Relaxed structures from a DFT study of trisilylamine adsorbed on TiN(111), with a full layer of NH in the places of the next N

They can include metastable forms and reference structures, such as a clean host or a free molecule. Learned potentials proposed many of the starting structures, and made any amorphous part.

A slab (H21N49O12Si3Ti48), relaxed in r2SCAN+rVV10 with the first 48 atoms held:
133
Lattice="10.3475 0 0 -5.1737 8.9612 0 0 0 31" pbc="T T F"
O 1.725 0 5
O 6.898 0 5
O -0.862 1.494 5
O 4.311 1.494 5
O 1.725 2.987 5
O 6.898 2.987 5
O -0.862 4.481 5
O 4.311 4.481 5
O -3.449 5.974 5
O 1.725 5.974 5
O -0.862 7.468 5
O 4.311 7.468 5
Ti 3.449 0 5.95
Ti 8.623 0 5.95
Ti 0.862 1.494 5.95
Ti 6.036 1.494 5.95
Ti -1.725 2.987 5.95
Ti 3.449 2.987 5.95
Ti 0.862 4.481 5.95
Ti 6.036 4.481 5.95
Ti -1.725 5.974 5.95
Ti 3.449 5.974 5.95
Ti -4.311 7.468 5.95
Ti 0.862 7.468 5.95
N 0 0 7.17
N 5.174 0 7.17
N 2.587 1.494 7.17
N 7.761 1.494 7.17
N 0 2.987 7.17
N 5.174 2.987 7.17
N -2.587 4.481 7.17
N 2.587 4.481 7.17
N 0 5.974 7.17
N 5.174 5.974 7.17
N -2.587 7.468 7.17
N 2.587 7.468 7.17
Ti 1.725 0 8.389
Ti 6.898 0 8.389
Ti -0.862 1.494 8.389
Ti 4.311 1.494 8.389
Ti 1.725 2.987 8.389
Ti 6.898 2.987 8.389
Ti -0.862 4.481 8.389
Ti 4.311 4.481 8.389
Ti -3.449 5.974 8.389
Ti 1.725 5.974 8.389
Ti -0.862 7.468 8.389
Ti 4.311 7.468 8.389
N 3.449 0.001 9.611
N 8.623 0 9.611
N 0.862 1.494 9.61
N 6.036 1.494 9.611
N -1.725 2.987 9.611
N 3.449 2.987 9.611
N 0.863 4.481 9.61
N 6.036 4.481 9.611
N -1.724 5.975 9.61
N 3.449 5.974 9.611
N -4.311 7.468 9.61
N 0.863 7.468 9.611
Ti 0.001 0.001 10.834
Ti 5.174 0.001 10.837
Ti 2.586 1.494 10.835
Ti 7.761 1.494 10.837
Ti 0.001 2.989 10.834
Ti 5.174 2.988 10.837
Ti -2.586 4.482 10.835
Ti 2.587 4.482 10.834
Ti 0 5.974 10.834
Ti 5.174 5.976 10.834
Ti -2.587 7.468 10.834
Ti 2.588 7.468 10.835
N 1.724 0 12.051
N 6.898 0.001 12.052
N -0.862 1.494 12.05
N 4.312 1.494 12.052
N 1.724 2.988 12.051
N 6.898 2.987 12.052
N -0.861 4.482 12.051
N 4.311 4.481 12.05
N -3.449 5.976 12.051
N 1.725 5.974 12.051
N -0.862 7.468 12.05
N 4.312 7.468 12.051
Ti 3.449 0.006 13.284
Ti 8.624 0.001 13.283
Ti 0.859 1.497 13.283
Ti 6.038 1.498 13.293
Ti -1.723 2.994 13.283
Ti 3.449 2.989 13.283
Ti 0.864 4.484 13.286
Ti 6.041 4.485 13.283
Ti -1.72 5.982 13.283
Ti 3.454 5.973 13.283
Ti -4.309 7.471 13.286
Ti 0.867 7.471 13.283
N -0.001 0.001 14.358
N 5.174 0.001 14.352
N 2.585 1.494 14.352
N 7.761 1.495 14.352
N -0.001 2.987 14.357
N 5.174 2.988 14.352
N -2.585 4.484 14.352
N 2.589 4.48 14.358
N 0.001 5.977 14.357
N 5.175 5.973 14.358
N -2.585 7.47 14.357
N 2.588 7.467 14.352
H 2.554 1.484 15.366
H 7.79 1.485 15.366
H -0.012 2.979 15.372
H 5.151 3.008 15.366
H -2.578 4.495 15.366
H 2.584 4.466 15.372
H -0.001 5.971 15.372
H 5.172 5.96 15.372
H 2.595 7.435 15.366
H -2.59 7.465 15.372
H -0.023 8.922 15.365
H 5.162 8.952 15.372
H 8.223 0.138 17.216
H 3.764 0.276 17.216
H 3.766 2.714 17.201
H 8.223 2.849 17.204
H 6.113 4.07 17.216
H 0.937 7.883 17.203
N 6.033 1.495 17.751
Si 4.298 1.498 17.867
Si 6.904 2.996 17.869
Si 1.724 8.951 17.868
H 3.838 1.507 19.282
H 7.14 3.389 19.283
H 1.947 8.55 19.283

A slab (H21N49O12Si3Ti48), relaxed in r2SCAN+rVV10 with the first 48 atoms held:
133
Lattice="10.3475 0 0 -5.1737 8.9612 0 0 0 31" pbc="T T F"
O 1.725 0 5
O 6.898 0 5
O -0.862 1.494 5
O 4.311 1.494 5
O 1.725 2.987 5
O 6.898 2.987 5
O -0.862 4.481 5
O 4.311 4.481 5
O -3.449 5.974 5
O 1.725 5.974 5
O -0.862 7.468 5
O 4.311 7.468 5
Ti 3.449 0 5.95
Ti 8.623 0 5.95
Ti 0.862 1.494 5.95
Ti 6.036 1.494 5.95
Ti -1.725 2.987 5.95
Ti 3.449 2.987 5.95
Ti 0.862 4.481 5.95
Ti 6.036 4.481 5.95
Ti -1.725 5.974 5.95
Ti 3.449 5.974 5.95
Ti -4.311 7.468 5.95
Ti 0.862 7.468 5.95
N 0 0 7.17
N 5.174 0 7.17
N 2.587 1.494 7.17
N 7.761 1.494 7.17
N 0 2.987 7.17
N 5.174 2.987 7.17
N -2.587 4.481 7.17
N 2.587 4.481 7.17
N 0 5.974 7.17
N 5.174 5.974 7.17
N -2.587 7.468 7.17
N 2.587 7.468 7.17
Ti 1.725 0 8.389
Ti 6.898 0 8.389
Ti -0.862 1.494 8.389
Ti 4.311 1.494 8.389
Ti 1.725 2.987 8.389
Ti 6.898 2.987 8.389
Ti -0.862 4.481 8.389
Ti 4.311 4.481 8.389
Ti -3.449 5.974 8.389
Ti 1.725 5.974 8.389
Ti -0.862 7.468 8.389
Ti 4.311 7.468 8.389
N 3.449 0 9.611
N 8.623 0 9.611
N 0.862 1.493 9.611
N 6.036 1.494 9.611
N -1.725 2.987 9.611
N 3.449 2.987 9.61
N 0.862 4.481 9.61
N 6.037 4.481 9.611
N -1.725 5.975 9.611
N 3.449 5.975 9.61
N -4.311 7.468 9.611
N 0.862 7.468 9.611
Ti 0 0.001 10.836
Ti 5.175 0.001 10.836
Ti 2.587 1.495 10.835
Ti 7.761 1.494 10.835
Ti 0 2.988 10.834
Ti 5.174 2.987 10.834
Ti -2.586 4.481 10.836
Ti 2.587 4.482 10.831
Ti 0.001 5.975 10.835
Ti 5.174 5.975 10.835
Ti -2.586 7.469 10.839
Ti 2.588 7.469 10.833
N 1.725 2.988 12.049
N 4.312 4.481 12.048
N 1.725 5.975 12.048
N 1.725 0 12.053
N 6.899 0.001 12.051
N -0.863 1.494 12.052
N 4.312 1.494 12.052
N 6.899 2.987 12.051
N -0.863 4.481 12.052
N -3.449 5.975 12.053
N -0.862 7.468 12.053
N 4.312 7.469 12.051
Ti 3.452 0.005 13.29
Ti 8.622 0.003 13.285
Ti 0.864 1.495 13.283
Ti 6.038 1.5 13.285
Ti -1.72 2.99 13.286
Ti 3.454 2.994 13.279
Ti 0.866 4.48 13.279
Ti 6.041 4.486 13.283
Ti -1.721 5.977 13.29
Ti 3.447 5.979 13.279
Ti -4.311 7.471 13.29
Ti 0.863 7.473 13.283
N 2.587 1.498 14.35
N 0.003 5.974 14.349
N 5.172 5.973 14.349
N 0 0.001 14.357
N 5.175 0.002 14.357
N 7.761 1.494 14.357
N 0.003 2.987 14.357
N 5.174 2.99 14.357
N -2.586 4.481 14.357
N 2.587 4.482 14.355
N -2.586 7.469 14.358
N 2.586 7.467 14.357
H 2.578 1.53 15.362
H 7.756 1.485 15.372
H -0.003 2.975 15.371
H 5.171 2.981 15.371
H 2.582 4.472 15.37
H 7.753 4.464 15.371
H 0.038 5.944 15.361
H 5.129 5.94 15.361
H -2.59 7.457 15.373
H 2.579 7.459 15.371
H 0.004 8.954 15.371
H 5.162 8.96 15.371
H 3.825 0.73 17.232
H -1.259 5.245 17.24
H 5.192 7.396 17.245
H 1.389 0.764 17.307
H 6.378 5.268 17.297
H -0.01 7.337 17.311
N -2.587 7.443 17.82
Si 2.62 0.217 17.931
Si -1.101 6.546 17.935
Si 6.241 6.603 17.932
H 2.672 0.68 19.344
H -0.727 6.276 19.349
H 5.823 6.404 19.346

The free adsorbate (H9NSi3), relaxed in r2SCAN+rVV10:
13
H9NSi3
Si 0.871 -1.5 -0.01
H 0.087 -2.57 -0.672
H 1.101 -1.901 1.403
H 2.191 -1.347 -0.667
Si 0.863 1.504 -0.012
N 0 0 -0.128
Si -1.734 -0.004 -0.015
H 2.182 1.359 -0.673
H 0.071 2.57 -0.672
H 1.095 1.906 1.401
H -2.201 0.002 1.397
H -2.267 1.208 -0.682
H -2.26 -1.226 -0.67

A slab (H21N49O12Si3Ti48), relaxed in rev-vdW-DF2 with the first 48 atoms held:
133
Lattice="10.362 0 0 -5.181 8.9737 0 0 0 31.0434" pbc="T T F"
O 1.727 0 5.007
O 6.908 0 5.007
O -0.863 1.496 5.007
O 4.317 1.496 5.007
O 1.727 2.991 5.007
O 6.908 2.991 5.007
O -0.863 4.487 5.007
O 4.317 4.487 5.007
O -3.454 5.982 5.007
O 1.727 5.982 5.007
O -0.863 7.479 5.007
O 4.317 7.479 5.007
Ti 3.454 0 5.958
Ti 8.635 0 5.958
Ti 0.863 1.496 5.958
Ti 6.045 1.496 5.958
Ti -1.727 2.991 5.958
Ti 3.454 2.991 5.958
Ti 0.863 4.487 5.958
Ti 6.045 4.487 5.958
Ti -1.727 5.982 5.958
Ti 3.454 5.982 5.958
Ti -4.317 7.479 5.958
Ti 0.863 7.479 5.958
N 0 0 7.18
N 5.181 0 7.18
N 2.591 1.496 7.18
N 7.772 1.496 7.18
N 0 2.991 7.18
N 5.181 2.991 7.18
N -2.591 4.487 7.18
N 2.591 4.487 7.18
N 0 5.982 7.18
N 5.181 5.982 7.18
N -2.591 7.479 7.18
N 2.591 7.479 7.18
Ti 1.727 0 8.401
Ti 6.908 0 8.401
Ti -0.863 1.496 8.401
Ti 4.317 1.496 8.401
Ti 1.727 2.991 8.401
Ti 6.908 2.991 8.401
Ti -0.863 4.487 8.401
Ti 4.317 4.487 8.401
Ti -3.454 5.982 8.401
Ti 1.727 5.982 8.401
Ti -0.863 7.479 8.401
Ti 4.317 7.479 8.401
N 3.454 0 9.624
N 8.635 0.001 9.624
N 0.864 1.496 9.623
N 6.045 1.497 9.623
N -1.726 2.992 9.624
N 3.454 2.992 9.624
N 0.863 4.487 9.624
N 6.045 4.488 9.624
N -1.727 5.983 9.624
N 3.454 5.983 9.624
N -4.317 7.478 9.624
N 0.864 7.479 9.624
Ti 0.001 0.002 10.85
Ti 2.591 1.498 10.85
Ti 7.772 1.496 10.85
Ti 5.181 2.992 10.85
Ti 2.592 4.488 10.85
Ti 2.592 7.48 10.85
Ti 5.183 0.003 10.851
Ti 0.001 2.992 10.851
Ti -2.59 4.488 10.853
Ti 0.001 5.984 10.853
Ti 5.181 5.984 10.851
Ti -2.59 7.48 10.853
N 1.727 0.001 12.066
N 6.909 0.002 12.067
N -0.863 1.496 12.067
N 4.318 1.498 12.067
N 1.728 2.992 12.067
N 6.908 2.992 12.066
N -0.863 4.488 12.068
N 4.317 4.487 12.067
N -3.454 5.983 12.068
N 1.728 5.983 12.066
N -0.863 7.479 12.068
N 4.317 7.479 12.067
Ti 3.458 0.004 13.297
Ti 8.637 0.003 13.301
Ti 0.868 1.494 13.298
Ti 6.049 1.504 13.298
Ti -1.722 2.994 13.299
Ti 3.456 2.994 13.301
Ti 0.865 4.487 13.298
Ti 6.044 4.492 13.298
Ti -1.725 5.986 13.307
Ti 3.45 5.986 13.298
Ti -4.318 7.479 13.299
Ti 0.865 7.484 13.298
N 0.002 0 14.384
N 5.183 0.003 14.377
N 2.592 1.495 14.384
N 7.772 1.498 14.384
N 0.001 2.991 14.378
N 5.183 2.994 14.384
N -2.59 4.488 14.378
N 2.589 4.488 14.384
N 0 5.984 14.378
N 5.18 5.983 14.378
N -2.589 7.479 14.377
N 2.589 7.479 14.384
H 5.188 0.019 15.4
H 2.591 1.484 15.408
H 7.772 1.494 15.408
H 0.011 2.962 15.401
H 5.178 2.991 15.408
H 2.58 4.478 15.408
H 7.748 4.454 15.4
H 0.027 5.973 15.4
H 5.151 5.971 15.401
H -2.606 7.5 15.4
H 2.58 7.473 15.408
H 5.179 8.961 15.408
H -1.713 3.426 17.313
H 0.447 4.587 17.308
H 6.342 4.853 17.315
H -3.945 7.305 17.309
H 0.531 7.3 17.307
H -1.556 8.59 17.312
N -1.708 6.011 17.866
Si -0.882 4.472 17.978
Si -3.454 6.065 17.979
Si -0.789 7.496 17.977
H -0.657 4.06 19.398
H 6.44 6.083 19.4
H -0.539 7.894 19.397

A slab (H21N49O12Si3Ti48), relaxed in vdW-DF2 with the first 48 atoms held:
133
Lattice="10.6041 0 0 -5.3021 9.1834 0 0 0 31.7688" pbc="T T F"
O 1.768 0 5.124
O 7.069 0 5.124
O -0.883 1.531 5.124
O 4.418 1.531 5.124
O 1.768 3.061 5.124
O 7.069 3.061 5.124
O -0.883 4.592 5.124
O 4.418 4.592 5.124
O -3.535 6.122 5.124
O 1.768 6.122 5.124
O -0.883 7.653 5.124
O 4.418 7.653 5.124
Ti 3.534 0 6.098
Ti 8.837 0 6.098
Ti 0.883 1.531 6.098
Ti 6.186 1.531 6.098
Ti -1.768 3.061 6.098
Ti 3.534 3.061 6.098
Ti 0.883 4.592 6.098
Ti 6.186 4.592 6.098
Ti -1.768 6.122 6.098
Ti 3.534 6.122 6.098
Ti -4.418 7.653 6.098
Ti 0.883 7.653 6.098
N 0 0 7.348
N 5.302 0 7.348
N 2.651 1.531 7.348
N 7.953 1.531 7.348
N 0 3.061 7.348
N 5.302 3.061 7.348
N -2.651 4.592 7.348
N 2.651 4.592 7.348
N 0 6.122 7.348
N 5.302 6.122 7.348
N -2.651 7.653 7.348
N 2.651 7.653 7.348
Ti 1.768 0 8.597
Ti 7.069 0 8.597
Ti -0.883 1.531 8.597
Ti 4.418 1.531 8.597
Ti 1.768 3.061 8.597
Ti 7.069 3.061 8.597
Ti -0.883 4.592 8.597
Ti 4.418 4.592 8.597
Ti -3.535 6.122 8.597
Ti 1.768 6.122 8.597
Ti -0.883 7.653 8.597
Ti 4.418 7.653 8.597
N 3.535 0 9.848
N 8.837 0 9.847
N 0.884 1.531 9.847
N 6.186 1.531 9.847
N -1.767 3.062 9.848
N 3.535 3.062 9.847
N 0.883 4.592 9.848
N 6.186 4.592 9.848
N -1.767 6.123 9.848
N 3.534 6.123 9.847
N -4.418 7.653 9.848
N 0.883 7.653 9.848
Ti 0 0.003 11.102
Ti 5.303 0.003 11.103
Ti 2.651 1.533 11.102
Ti 7.953 1.53 11.102
Ti 0.001 3.061 11.102
Ti 5.302 3.061 11.102
Ti -2.65 4.593 11.105
Ti 2.653 4.593 11.102
Ti 0 6.124 11.105
Ti 5.301 6.123 11.102
Ti -2.65 7.654 11.105
Ti 2.653 7.654 11.102
N 1.767 0.001 12.345
N 7.07 0.001 12.346
N -0.884 1.53 12.346
N 4.418 1.532 12.346
N 1.768 3.061 12.346
N 7.069 3.06 12.345
N -0.884 4.592 12.347
N 4.417 4.591 12.346
N -3.534 6.122 12.347
N 1.768 6.122 12.345
N -0.884 7.653 12.347
N 4.417 7.653 12.346
Ti 3.54 0.004 13.611
Ti 8.838 0.003 13.617
Ti 0.888 1.528 13.615
Ti 6.19 1.539 13.616
Ti -1.763 3.063 13.611
Ti 3.536 3.064 13.617
Ti 0.884 4.591 13.611
Ti 6.185 4.597 13.611
Ti -1.766 6.125 13.627
Ti 3.53 6.125 13.615
Ti -4.42 7.653 13.611
Ti 0.884 7.659 13.611
N 5.303 0.002 14.692
N 2.652 1.529 14.697
N 7.954 1.533 14.697
N 0.001 3.059 14.692
N 5.303 3.063 14.697
N -2.651 4.591 14.691
N 2.649 4.592 14.697
N 0.001 6.122 14.691
N 5.3 6.122 14.692
N -2.651 7.654 14.691
N 2.649 7.653 14.697
N -5.301 9.182 14.697
H 5.309 0.012 15.71
H 2.654 1.52 15.717
H 7.956 1.532 15.717
H 0.007 3.039 15.71
H 5.302 3.065 15.717
H 2.64 4.585 15.717
H 7.93 4.552 15.708
H 0.037 6.118 15.708
H 5.279 6.118 15.71
H -2.674 7.683 15.708
H 2.64 7.65 15.717
H 5.302 9.171 15.717
H -1.672 3.541 17.727
H 0.431 4.759 17.738
H 6.558 4.906 17.732
H -4.048 7.336 17.731
H 0.425 7.496 17.733
H -1.681 8.708 17.739
N -1.766 6.123 18.308
Si -0.884 4.599 18.4
Si -3.526 6.122 18.4
Si -0.887 7.649 18.403
H -0.649 4.18 19.805
H 6.597 6.121 19.804
H -0.645 8.061 19.809
